Relaxed surfaces of LiGaFe2Ir4 (I41/amd)

Miller indices refer to the conventional cell with roughly a = 6.0 Å, c = 11.9 Å. A slab's termination, or an adsorbate's site, needn't be the most stable one. Unless it was free, the lattice is the bulk crystal's, which may come from another functional.

A (110) slab with CO added as an adsorbate (1 C, 8 Fe, 4 Ga, 16 Ir, 4 Li and 1 O atoms, net moment 30 μB), relaxed in RPBE with the first 16 atoms held:
34
Lattice="7.3867 0 0 -2.4775 6.9589 0 0 0 20.7514" pbc="T T F"
Li 2.455 3.479 5.411
Ga 0 0 5.651
Fe 4.902 1.711 5.892
Fe 0.007 5.247 5.892
Ir 2.454 0.828 6.108
Ir -0.067 2.601 6.079
Ir 4.976 4.358 6.079
Ir 2.456 6.13 6.108
Ir 3.655 2.592 7.945
Ir 1.254 4.367 7.945
Li 3.693 0 8.138
Ir 6.135 0.84 8.065
Fe 1.193 1.745 8.106
Fe 3.716 5.214 8.106
Ir -1.226 6.119 8.065
Ga -1.239 3.479 8.175
Fe 4.892 1.728 10.137
Ga 2.44 3.48 10.113
Li 4.892 6.951 10.093
Ir 2.438 0.841 10.178
Fe 0.012 5.208 10.154
Ir 2.429 6.069 10.216
Ir -0.023 2.614 10.309
Ir 4.953 4.358 10.305
Ir 6.181 0.83 12.117
Ir -1.258 6.163 12.124
Ir 3.685 2.608 12.167
Fe 1.24 1.704 12.349
Ir 1.284 4.404 12.404
Fe 3.734 5.25 12.372
Ga 3.702 0.052 12.559
Li -1.221 3.488 12.826
C 1.102 4.081 14.222
O 1.002 3.932 15.378

A (110) slab (8 Fe, 4 Ga, 16 Ir and 4 Li atoms, net moment 29.6 μB), relaxed in RPBE with the first 16 atoms held:
32
Lattice="7.3867 0 0 -2.4775 6.9589 0 0 0 20.7514" pbc="T T F"
Li 2.455 3.479 5.411
Ga 0 0 5.651
Fe 4.902 1.711 5.892
Fe 0.007 5.247 5.892
Ir 2.454 0.828 6.108
Ir -0.067 2.601 6.079
Ir 4.976 4.358 6.079
Ir 2.456 6.13 6.108
Ir 3.655 2.592 7.945
Ir 1.254 4.367 7.945
Li 3.693 0 8.138
Ir 6.135 0.84 8.065
Fe 1.193 1.745 8.106
Fe 3.716 5.214 8.106
Ir -1.226 6.119 8.065
Ga -1.239 3.479 8.175
Fe 4.886 1.74 10.145
Ga 2.453 3.476 10.079
Fe 0.022 5.209 10.146
Li 4.908 6.954 10.113
Ir 2.442 0.837 10.185
Ir 2.465 6.116 10.187
Ir -0.038 2.59 10.306
Ir 4.948 4.362 10.304
Ir 6.151 0.827 12.142
Ir -1.229 6.131 12.14
Ir 3.632 2.601 12.171
Ir 1.284 4.356 12.169
Fe 1.213 1.715 12.356
Fe 3.705 5.244 12.355
Ga 3.7 0.001 12.6
Li -1.235 3.48 12.839
